Relaxed structures: amorphous Be0.9Y0.1O1.05 on 4H-SiC

The learned potential PET-MAD made the insulator by melting and quenching. DFT then relaxed each cell, the stacks only partly.

A periodic stack with two interfaces, and hydrogen caps where the channel is cut (Be59C120H24O80Si120Y6), relaxed in r2SCAN:
409
Lattice="9.2284 5.328 0 -9.2284 5.328 0 0 0 43.5853" pbc="T T T"
Si -1.516 2.651 0.03
Si -3.105 5.247 0.04
Si -6.198 5.311 0.028
Si 0.011 5.31 0
Si 4.541 7.998 0.013
Si 1.533 2.618 0.096
Si 0 10.65 0.054
C 6.133 7.091 0.521
C -1.534 4.428 0.644
C 1.534 4.41 0.641
C 4.644 4.431 0.56
C -3.103 7.068 0.551
C 0.005 7.082 0.6
C 3.05 7.056 0.592
C -1.521 9.718 0.613
C -0.011 1.76 0.688
C -4.655 4.427 0.67
C -6.157 7.075 0.673
C 1.523 9.749 0.671
Si -0.001 1.774 2.545
Si -4.624 4.441 2.534
Si -1.535 4.439 2.523
Si 1.537 4.436 2.522
Si 4.625 4.441 2.48
Si -6.15 7.095 2.537
Si -3.083 7.099 2.49
Si 0.003 7.103 2.502
Si 3.072 7.091 2.502
Si 6.147 7.098 2.475
Si -1.535 9.755 2.499
Si 1.534 9.763 2.532
C -1.538 0.888 3.142
C 1.538 0.888 3.142
C -6.152 3.552 3.142
C -3.076 3.552 3.142
C 0 3.552 3.142
C 3.076 3.552 3.142
C 6.152 3.552 3.142
C -4.614 6.216 3.142
C -1.538 6.216 3.142
C 1.538 6.216 3.142
C 4.614 6.216 3.142
C 0 8.88 3.142
Si -1.538 0.888 5.036
Si 1.538 0.888 5.036
Si -6.152 3.552 5.036
Si -3.076 3.552 5.036
Si 0 3.552 5.036
Si 3.076 3.552 5.036
Si 6.152 3.552 5.036
Si -4.614 6.216 5.036
Si -1.538 6.216 5.036
Si 1.538 6.216 5.036
Si 4.614 6.216 5.036
Si 0 8.88 5.036
C -3.076 1.776 5.666
C 0 1.776 5.666
C 3.076 1.776 5.666
C -7.69 4.44 5.666
C -4.614 4.44 5.666
C -1.538 4.44 5.666
C 1.538 4.44 5.666
C 4.614 4.44 5.666
C 7.69 4.44 5.666
C -3.076 7.104 5.666
C 0 7.104 5.666
C 3.076 7.104 5.666
Si -3.076 1.776 7.554
Si 0 1.776 7.554
Si 3.076 1.776 7.554
Si -7.69 4.44 7.554
Si -4.614 4.44 7.554
Si -1.538 4.44 7.554
Si 1.538 4.44 7.554
Si 4.614 4.44 7.554
Si 7.69 4.44 7.554
Si -3.076 7.104 7.554
Si 0 7.104 7.554
Si 3.076 7.104 7.554
C 0 0 8.178
C -4.614 2.664 8.178
C -1.538 2.664 8.178
C 1.538 2.664 8.178
C 4.614 2.664 8.178
C -6.152 5.328 8.178
C -3.076 5.328 8.178
C 0 5.328 8.178
C 3.076 5.328 8.178
C 6.152 5.328 8.178
C -1.538 7.992 8.178
C 1.538 7.992 8.178
Si 0 0 10.071
Si -4.614 2.664 10.071
Si -1.538 2.664 10.071
Si 1.538 2.664 10.071
Si 4.614 2.664 10.071
Si -6.152 5.328 10.071
Si -3.076 5.328 10.071
Si 0 5.328 10.071
Si 3.076 5.328 10.071
Si 6.152 5.328 10.071
Si -1.538 7.992 10.071
Si 1.538 7.992 10.071
C -3.076 1.776 10.702
C 0 1.776 10.702
C 3.076 1.776 10.702
C -7.69 4.44 10.702
C -4.614 4.44 10.702
C -1.538 4.44 10.702
C 1.538 4.44 10.702
C 4.614 4.44 10.702
C 7.69 4.44 10.702
C -3.076 7.104 10.702
C 0 7.104 10.702
C 3.076 7.104 10.702
H -3.076 1.776 11.772
H 0 1.776 11.772
H 3.076 1.776 11.772
H -7.69 4.44 11.772
H -4.614 4.44 11.772
H -1.538 4.44 11.772
H 1.538 4.44 11.772
H 4.614 4.44 11.772
H 7.69 4.44 11.772
H -3.076 7.104 11.772
H 0 7.104 11.772
H 3.076 7.104 11.772
H -3.076 1.776 15.632
H 0 1.776 15.632
H 3.076 1.776 15.632
H -7.69 4.44 15.632
H -4.614 4.44 15.632
H -1.538 4.44 15.632
H 1.538 4.44 15.632
H 4.614 4.44 15.632
H 7.69 4.44 15.632
H -3.076 7.104 15.632
H 0 7.104 15.632
H 3.076 7.104 15.632
C -3.076 1.776 16.702
C 0 1.776 16.702
C 3.076 1.776 16.702
C -7.69 4.44 16.702
C -4.614 4.44 16.702
C -1.538 4.44 16.702
C 1.538 4.44 16.702
C 4.614 4.44 16.702
C 7.69 4.44 16.702
C -3.076 7.104 16.702
C 0 7.104 16.702
C 3.076 7.104 16.702
Si 0 0 17.333
Si -4.614 2.664 17.333
Si -1.538 2.664 17.333
Si 1.538 2.664 17.333
Si 4.614 2.664 17.333
Si -6.152 5.328 17.333
Si -3.076 5.328 17.333
Si 0 5.328 17.333
Si 3.076 5.328 17.333
Si 6.152 5.328 17.333
Si -1.538 7.992 17.333
Si 1.538 7.992 17.333
C 0 0 19.227
C -4.614 2.664 19.227
C -1.538 2.664 19.227
C 1.538 2.664 19.227
C 4.614 2.664 19.227
C -6.152 5.328 19.227
C -3.076 5.328 19.227
C 0 5.328 19.227
C 3.076 5.328 19.227
C 6.152 5.328 19.227
C -1.538 7.992 19.227
C 1.538 7.992 19.227
Si -3.076 1.776 19.85
Si 0 1.776 19.85
Si 3.076 1.776 19.85
Si -7.69 4.44 19.85
Si -4.614 4.44 19.85
Si -1.538 4.44 19.85
Si 1.538 4.44 19.85
Si 4.614 4.44 19.85
Si 7.69 4.44 19.85
Si -3.076 7.104 19.85
Si 0 7.104 19.85
Si 3.076 7.104 19.85
C -3.076 1.776 21.738
C 0 1.776 21.738
C 3.076 1.776 21.738
C -7.69 4.44 21.738
C -4.614 4.44 21.738
C -1.538 4.44 21.738
C 1.538 4.44 21.738
C 4.614 4.44 21.738
C 7.69 4.44 21.738
C -3.076 7.104 21.738
C 0 7.104 21.738
C 3.076 7.104 21.738
Si -1.538 0.888 22.369
Si 1.538 0.888 22.369
Si -6.152 3.552 22.369
Si -3.076 3.552 22.369
Si 0 3.552 22.369
Si 3.076 3.552 22.369
Si 6.152 3.552 22.369
Si -4.614 6.216 22.369
Si -1.538 6.216 22.369
Si 1.538 6.216 22.369
Si 4.614 6.216 22.369
Si 0 8.88 22.369
C -1.538 0.888 24.262
C 1.538 0.888 24.262
C -6.152 3.552 24.262
C -3.076 3.552 24.262
C 0 3.552 24.262
C 3.076 3.552 24.262
C 6.152 3.552 24.262
C -4.614 6.216 24.262
C -1.538 6.216 24.262
C 1.538 6.216 24.262
C 4.614 6.216 24.262
C 0 8.88 24.262
Si -3.066 1.781 24.889
Si -0.015 1.779 24.876
Si 3.074 1.777 24.877
Si -4.62 4.442 24.917
Si -1.533 4.447 24.886
Si 4.62 4.441 24.897
Si 7.689 4.44 24.864
Si 1.547 4.451 24.908
Si -3.071 7.114 24.892
Si -0.005 7.108 24.897
Si 3.082 7.099 24.91
Si 1.541 9.76 24.896
C -0.038 1.795 26.748
C 3.061 1.798 26.742
C 7.698 4.454 26.719
C -3.049 1.809 26.77
C -1.525 4.484 26.758
C 1.562 4.481 26.826
C 4.646 4.451 26.793
C -3.068 7.147 26.78
C -0.006 7.128 26.79
C 3.107 7.099 26.831
C 1.539 9.752 26.802
C -4.632 4.463 26.854
Si -0.013 0.016 27.315
Si -4.573 2.663 27.408
Si -1.541 2.742 27.427
Si 1.496 2.675 27.353
Si 4.603 2.666 27.376
Si -6.206 5.38 27.417
Si -3.063 5.383 27.402
Si -0.003 5.364 27.406
Si 6.201 5.359 27.393
Si -1.535 8.045 27.416
Si 1.548 7.956 27.448
Si 3.143 5.317 27.465
O 1.252 2.632 28.912
O 4.452 2.622 29.017
O 6.415 5.37 29.004
O -3.029 5.473 28.978
O -0.061 10.591 28.976
O -1.678 3.039 29.081
O -0.057 5.47 29.082
O -6.493 5.606 29.058
O 1.532 7.719 29.071
O 4.816 7.784 29.074
O -1.478 8.306 29.066
O 3.425 5.288 29.166
Be 7.714 4.717 29.522
Be -7.914 5.345 29.741
Be 3.953 6.669 29.849
Be 0.527 6.794 29.764
Be -3.015 2.806 29.855
Be -5.571 6.709 29.94
Be 3.969 3.851 29.962
Be -0.83 4.319 30.051
Be 1.404 2.994 30.33
Be -3.171 5.79 30.429
Be -1.284 8.147 30.62
O 2.834 2.668 30.786
O -4.648 5.847 30.909
O 0.236 3.668 31.013
O -0.095 7.252 31.148
O -1.551 9.706 31.148
O -8.117 5.165 31.222
O -1.821 5.159 31.161
O 3.957 6.985 31.34
O -2.971 2.951 31.405
O 4.781 3.994 31.379
Be 6.249 3.692 31.516
O -2.581 7.472 31.594
Be 3.799 2.902 31.921
Be -1.297 6.441 31.94
Be -0.31 10.454 31.967
Be 5.193 7.478 32.103
Be 3.045 7.807 32.237
Be -2.368 4.173 32.295
Be -7.518 4.379 32.349
Be -4.944 5.182 32.267
Be 0.195 3.947 32.469
O -6.038 4.036 32.558
Be 0.454 7.518 32.755
O -0.449 1.038 32.91
O 1.931 7.074 32.947
Be -3.608 6.983 32.977
O -5.227 7.178 33.028
O 1.53 4.402 33.194
O -3.544 5.225 33.175
O 0.442 9.139 33.167
O -1.148 3.839 33.411
O -0.661 6.521 33.46
Be 2.161 5.742 33.632
O 5.212 7.441 33.633
Be 0.594 1.075 34.075
Be 3.212 2.354 34.243
O -3.008 7.759 34.165
Y -2.036 1.584 34.281
O 1.683 2.1 34.431
Be 1.228 3.584 34.455
Be -0.83 4.995 34.524
Be -1.606 7.208 34.632
Be -3.392 5.335 34.746
Be 0.005 9.386 34.655
O 3.868 3.441 35.101
Be 5.482 3.458 35.111
O 2.831 5.955 35.068
O -0.04 0.194 35.183
O 6.211 4.959 35.192
O -1.995 5.706 35.403
Y 4.016 7.974 35.418
O 0.452 4.41 35.486
O -0.774 8.344 35.506
Be 3.314 4.655 35.798
O -4.497 4.984 35.788
O 2.288 9.321 36.082
Be -1.92 9.261 36.199
O -3.223 2.013 36.317
O -0.734 2.309 36.52
Be -5.902 5.08 36.461
Be 6.156 5.768 36.573
Be -0.349 0.697 36.676
O -3.173 8.372 36.675
Y 1.277 6.378 36.779
Be 0.349 3.441 36.877
Be -2.09 2.838 36.988
O 7.551 5.226 37.2
O 3.036 4.772 37.336
Be 1.266 9.37 37.286
Y -3.158 6.256 37.526
O 3.482 7.278 37.548
O -8.553 5.423 37.753
O -6.001 5.794 37.825
O 1.458 2.633 37.855
O -2.21 4.068 37.897
O 0.46 4.78 37.931
Be 5.414 3.638 37.976
Be 3.947 5.889 37.995
O 5.4 5.278 38.141
O 1.042 8.084 38.095
Be 1.83 1.126 38.199
Be 2.043 4.024 38.304
Be 6.944 5.545 38.627
Be -0.852 4.714 38.808
Be 2.578 7.781 38.839
O -3.895 7.886 38.977
Be -3.195 3.948 39.076
Be -5.577 4.925 39.068
Be 0.029 0.138 39.289
O -4.084 5.165 39.335
O -1.465 6.166 39.255
O -1.428 0.988 39.635
Be 1.016 2.715 39.555
O -6.294 3.741 39.722
O 2.209 6.452 39.651
O 1.286 1.143 39.85
O -0.412 3.457 39.873
O 2.301 3.797 39.903
O -0.591 9.49 39.944
O -3.075 2.948 40.145
Y 0.147 7.504 40.259
Be -1.652 2.369 40.354
Be 2.423 5.276 40.53
Y -3.24 6.916 40.727
Be 7.953 5.103 41.073
Be -3.721 3.675 41.31
Be 2.863 8.982 41.317
Be 1.474 0.871 41.413
Be 2.941 3.33 41.393
Be -0.417 3.903 41.355
O 4.345 2.631 41.911
O 3 4.961 41.931
O 0.043 5.229 41.931
O 6.572 5.201 41.861
O -1.528 7.754 41.901
O 1.607 8.122 41.94
O 0.07 0.192 42.005
O 1.658 2.481 42.027
O -1.311 2.779 41.986
O -4.926 2.969 41.98
O -3.197 5.019 41.982
O -6.437 5.263 41.953
Si 6.228 5.283 43.443
Si -1.532 7.937 43.531
Si 4.563 2.646 43.567
Si 3.07 5.267 43.561
Si 1.526 7.995 43.576

A periodic stack with two interfaces, and hydrogen caps where the channel is cut (Be59C120H24O80Si120Y6), relaxed in r2SCAN:
409
Lattice="9.2284 5.328 0 -9.2284 5.328 0 0 0 43.6193" pbc="T T T"
Si -3.043 5.355 0.043
Si -1.5 7.967 0.048
Si 1.5 8.038 0.047
Si -4.589 2.658 0.059
Si 6.147 5.35 0.051
C -0.02 1.827 0.544
C -6.142 7.108 0.452
C -4.585 4.447 0.629
C -1.486 4.483 0.582
C 1.563 4.461 0.639
C 7.708 4.453 0.569
C 3.07 7.123 0.585
C -3.062 1.788 0.669
C 4.631 4.447 0.658
C -7.697 4.478 0.665
C -3.059 7.11 0.673
C 0.022 7.123 0.699
Si -3.072 1.777 2.535
Si -0.006 1.788 2.478
Si 3.075 1.776 2.46
Si -7.694 4.447 2.527
Si -4.611 4.442 2.521
Si -1.521 4.446 2.498
Si 1.54 4.443 2.508
Si 4.614 4.438 2.525
Si -3.073 7.104 2.535
Si 0.005 7.103 2.545
Si 3.071 7.104 2.503
Si -1.532 9.769 2.497
C -1.538 0.888 3.142
C 1.538 0.888 3.142
C -6.152 3.552 3.142
C -3.076 3.552 3.142
C 0 3.552 3.142
C 3.076 3.552 3.142
C 6.152 3.552 3.142
C -4.614 6.216 3.142
C -1.538 6.216 3.142
C 1.538 6.216 3.142
C 4.614 6.216 3.142
C 0 8.88 3.142
Si -1.538 0.888 5.036
Si 1.538 0.888 5.036
Si -6.152 3.552 5.036
Si -3.076 3.552 5.036
Si 0 3.552 5.036
Si 3.076 3.552 5.036
Si 6.152 3.552 5.036
Si -4.614 6.216 5.036
Si -1.538 6.216 5.036
Si 1.538 6.216 5.036
Si 4.614 6.216 5.036
Si 0 8.88 5.036
C -3.076 1.776 5.666
C 0 1.776 5.666
C 3.076 1.776 5.666
C -7.69 4.44 5.666
C -4.614 4.44 5.666
C -1.538 4.44 5.666
C 1.538 4.44 5.666
C 4.614 4.44 5.666
C 7.69 4.44 5.666
C -3.076 7.104 5.666
C 0 7.104 5.666
C 3.076 7.104 5.666
Si -3.076 1.776 7.554
Si 0 1.776 7.554
Si 3.076 1.776 7.554
Si -7.69 4.44 7.554
Si -4.614 4.44 7.554
Si -1.538 4.44 7.554
Si 1.538 4.44 7.554
Si 4.614 4.44 7.554
Si 7.69 4.44 7.554
Si -3.076 7.104 7.554
Si 0 7.104 7.554
Si 3.076 7.104 7.554
C 0 0 8.178
C -4.614 2.664 8.178
C -1.538 2.664 8.178
C 1.538 2.664 8.178
C 4.614 2.664 8.178
C -6.152 5.328 8.178
C -3.076 5.328 8.178
C 0 5.328 8.178
C 3.076 5.328 8.178
C 6.152 5.328 8.178
C -1.538 7.992 8.178
C 1.538 7.992 8.178
Si 0 0 10.071
Si -4.614 2.664 10.071
Si -1.538 2.664 10.071
Si 1.538 2.664 10.071
Si 4.614 2.664 10.071
Si -6.152 5.328 10.071
Si -3.076 5.328 10.071
Si 0 5.328 10.071
Si 3.076 5.328 10.071
Si 6.152 5.328 10.071
Si -1.538 7.992 10.071
Si 1.538 7.992 10.071
C -3.076 1.776 10.702
C 0 1.776 10.702
C 3.076 1.776 10.702
C -7.69 4.44 10.702
C -4.614 4.44 10.702
C -1.538 4.44 10.702
C 1.538 4.44 10.702
C 4.614 4.44 10.702
C 7.69 4.44 10.702
C -3.076 7.104 10.702
C 0 7.104 10.702
C 3.076 7.104 10.702
H -3.076 1.776 11.772
H 0 1.776 11.772
H 3.076 1.776 11.772
H -7.69 4.44 11.772
H -4.614 4.44 11.772
H -1.538 4.44 11.772
H 1.538 4.44 11.772
H 4.614 4.44 11.772
H 7.69 4.44 11.772
H -3.076 7.104 11.772
H 0 7.104 11.772
H 3.076 7.104 11.772
H -3.076 1.776 15.632
H 0 1.776 15.632
H 3.076 1.776 15.632
H -7.69 4.44 15.632
H -4.614 4.44 15.632
H -1.538 4.44 15.632
H 1.538 4.44 15.632
H 4.614 4.44 15.632
H 7.69 4.44 15.632
H -3.076 7.104 15.632
H 0 7.104 15.632
H 3.076 7.104 15.632
C -3.076 1.776 16.702
C 0 1.776 16.702
C 3.076 1.776 16.702
C -7.69 4.44 16.702
C -4.614 4.44 16.702
C -1.538 4.44 16.702
C 1.538 4.44 16.702
C 4.614 4.44 16.702
C 7.69 4.44 16.702
C -3.076 7.104 16.702
C 0 7.104 16.702
C 3.076 7.104 16.702
Si 0 0 17.333
Si -4.614 2.664 17.333
Si -1.538 2.664 17.333
Si 1.538 2.664 17.333
Si 4.614 2.664 17.333
Si -6.152 5.328 17.333
Si -3.076 5.328 17.333
Si 0 5.328 17.333
Si 3.076 5.328 17.333
Si 6.152 5.328 17.333
Si -1.538 7.992 17.333
Si 1.538 7.992 17.333
C 0 0 19.227
C -4.614 2.664 19.227
C -1.538 2.664 19.227
C 1.538 2.664 19.227
C 4.614 2.664 19.227
C -6.152 5.328 19.227
C -3.076 5.328 19.227
C 0 5.328 19.227
C 3.076 5.328 19.227
C 6.152 5.328 19.227
C -1.538 7.992 19.227
C 1.538 7.992 19.227
Si -3.076 1.776 19.85
Si 0 1.776 19.85
Si 3.076 1.776 19.85
Si -7.69 4.44 19.85
Si -4.614 4.44 19.85
Si -1.538 4.44 19.85
Si 1.538 4.44 19.85
Si 4.614 4.44 19.85
Si 7.69 4.44 19.85
Si -3.076 7.104 19.85
Si 0 7.104 19.85
Si 3.076 7.104 19.85
C -3.076 1.776 21.738
C 0 1.776 21.738
C 3.076 1.776 21.738
C -7.69 4.44 21.738
C -4.614 4.44 21.738
C -1.538 4.44 21.738
C 1.538 4.44 21.738
C 4.614 4.44 21.738
C 7.69 4.44 21.738
C -3.076 7.104 21.738
C 0 7.104 21.738
C 3.076 7.104 21.738
Si -1.538 0.888 22.369
Si 1.538 0.888 22.369
Si -6.152 3.552 22.369
Si -3.076 3.552 22.369
Si 0 3.552 22.369
Si 3.076 3.552 22.369
Si 6.152 3.552 22.369
Si -4.614 6.216 22.369
Si -1.538 6.216 22.369
Si 1.538 6.216 22.369
Si 4.614 6.216 22.369
Si 0 8.88 22.369
C -1.538 0.888 24.262
C 1.538 0.888 24.262
C -6.152 3.552 24.262
C -3.076 3.552 24.262
C 0 3.552 24.262
C 3.076 3.552 24.262
C 6.152 3.552 24.262
C -4.614 6.216 24.262
C -1.538 6.216 24.262
C 1.538 6.216 24.262
C 4.614 6.216 24.262
C 0 8.88 24.262
Si -3.069 1.772 24.901
Si 0.005 1.767 24.913
Si -4.617 4.437 24.853
Si -1.55 4.439 24.907
Si 1.525 4.439 24.927
Si 4.622 4.448 24.883
Si -6.159 7.09 24.884
Si -3.076 7.104 24.877
Si -0.005 7.091 24.897
Si 3.082 7.096 24.89
Si -1.535 9.763 24.919
Si 1.524 9.769 24.888
C -4.637 4.419 26.689
C 0.008 1.751 26.827
C -1.594 4.44 26.83
C 4.621 4.451 26.765
C -6.166 7.058 26.774
C -3.089 7.106 26.753
C -0.022 7.061 26.781
C 3.088 7.079 26.772
C 6.179 7.088 26.791
C -1.541 9.743 26.832
C 1.493 9.746 26.77
C 1.499 4.421 26.875
Si 4.6 2.668 27.293
Si 1.523 7.944 27.348
Si -4.59 2.662 27.377
Si -1.523 2.669 27.424
Si -6.174 5.24 27.352
Si -3.179 5.344 27.372
Si 3.081 5.32 27.406
Si -1.547 7.957 27.439
Si 1.552 2.611 27.458
Si -0.08 5.322 27.49
Si 6.163 5.323 27.452
Si -0.011 10.622 27.495
O 4.486 2.701 28.934
O 1.532 7.95 28.947
O -4.499 2.849 28.966
O -6.152 4.917 28.985
O 3.195 5.105 29.03
O -3.561 5.474 29.003
O -1.313 2.629 29.094
O 1.778 2.592 29.124
O 6.362 5.47 29.096
O -1.558 7.786 29.051
O -0.115 0.086 29.188
O -0.419 5.327 29.171
Be 3.16 3.515 29.547
Be -1.496 0.992 29.559
Be -4.648 4.284 29.57
Be 2.255 9.052 29.636
Be -4.174 6.771 29.679
Be -0.951 6.681 29.885
Be -0.782 3.988 30.095
Be 1.077 2.28 30.549
Be 3.309 5.794 30.491
Be 5.881 5.371 30.699
Be 0.544 10.194 30.828
O -1.961 1.157 31.087
O 0.485 3.627 31.107
O 3.15 3.758 31.085
O -4.8 4.164 31.097
O -4.557 6.881 31.091
O 1.797 9.174 31.102
O 1.964 6.126 31.207
O -1.993 4.089 31.279
O 4.627 6.137 31.256
Be -2.525 2.559 31.382
O -1.315 6.843 31.445
O 0.673 1.041 31.56
Be 4.455 3.004 31.577
O 5.964 3.885 31.565
Be 1.828 4.6 31.617
Be -1.824 8.477 31.757
O -0.648 9.645 31.795
Be 1.881 7.487 31.948
Be -6.086 4.094 31.987
Be -3.606 4.194 31.995
Be -0.905 0.568 32.103
Be -1.987 5.536 32.251
Be -4.884 6.283 32.464
Be 4.522 7.04 32.562
O -3.368 2.733 32.682
O 3.208 7.898 32.828
Be -0.523 6.923 32.947
O -6.133 5.347 32.975
O -3.461 5.45 32.956
O 4.125 2.5 33.234
Y -0.129 3.211 33.244
O 1.808 4.384 33.227
O 0.846 7.678 33.183
Be -0.003 9.021 33.216
Be -7.595 5.912 33.299
O -0.871 5.431 33.477
O -1.511 8.185 33.49
O -1.455 1.105 33.642
Be 2.627 3.018 33.701
Y 5.655 4.264 33.763
Be -2.906 1.899 34.001
O 1.495 1.988 33.951
O 4.99 6.28 34.064
Be 2.374 7.748 34.241
O 0.538 10.203 34.181
Be 2.392 5.046 34.472
Be 8.319 5.321 34.663
Y -4.429 4.684 34.846
Be -4.948 7.562 34.919
O 3.266 3.796 35.029
Be -0.806 5.439 35.026
Be -1.866 8.016 35.04
O 2.244 6.377 35.189
O -2.907 2.811 35.328
O -3.488 7.973 35.26
O 3.11 8.731 35.367
O 7.337 4.414 35.461
O -0.403 4.004 35.649
O -5.56 6.323 35.56
O -1.168 6.736 35.798
Y 4.348 6.845 36.194
Be -1.76 3.252 36.275
Y -7.365 5.329 36.401
Be 6.04 3.714 36.541
Be 3.397 4.133 36.522
Be 0.839 3.317 36.56
O 4.798 4.722 36.782
O 0.605 1.846 36.97
O -3.188 5.083 37.099
Be -2.258 6.516 37.127
O 1.995 4.185 37.222
Y 0.751 6.959 37.329
O -2.704 7.999 37.628
O 0.729 9.015 37.557
O -1.612 2.948 37.813
Be -4.454 4.446 37.868
O -4.343 2.802 37.959
O -5.879 4.999 38.033
Be -0.298 2.084 38.228
O -1.087 5.83 38.193
O 2.81 6.403 38.244
Be -2.045 4.573 38.326
Be 2.288 4.912 38.603
Be -2.944 2.674 38.902
Be 3.728 7.502 38.888
Be -3.156 8.218 39.084
Be 0.078 9.201 39.073
Be -6.623 4.384 39.206
O 8.149 4.972 39.387
Be -1.312 6.816 39.368
Be 6.668 5.304 39.593
O 0.22 1.944 39.675
O -2.758 4.096 39.655
O -0.044 7.616 39.721
O 5.583 4.185 39.766
O 6.161 6.769 39.825
O 1.654 4.344 39.854
O -7.948 4.727 39.902
O -2.709 7.025 39.929
O 3.288 8.512 39.919
Be 0.032 0.461 40.209
Be 1.068 2.978 40.373
Be -2.532 4.164 41.156
Be -5.535 3.523 41.305
Be 5.202 4.244 41.251
Be 0.068 7.313 41.333
Be 1.731 4.776 41.376
Be 6.034 7.015 41.36
Be -2.856 7.066 41.439
Be 1.412 9.752 41.451
O -1.983 2.828 41.948
O 1.39 3.055 41.908
O -9.008 5.402 41.946
O -4.497 2.631 42.013
O -6.237 4.786 41.988
O 3.137 5.151 41.981
O -2.989 5.439 42.004
O 5.976 5.483 42.027
O 0.389 5.653 41.954
O -4.114 8.139 41.995
O 1.239 8.209 42.029
O -1.43 7.672 42.052
Si 1.514 2.735 43.513
Si 0.017 0.051 43.574
Si -1.587 2.722 43.573
Si -6.144 5.264 43.595
Si 3.11 5.319 43.599
Si 0.085 5.404 43.589
Si -4.539 8.024 43.603
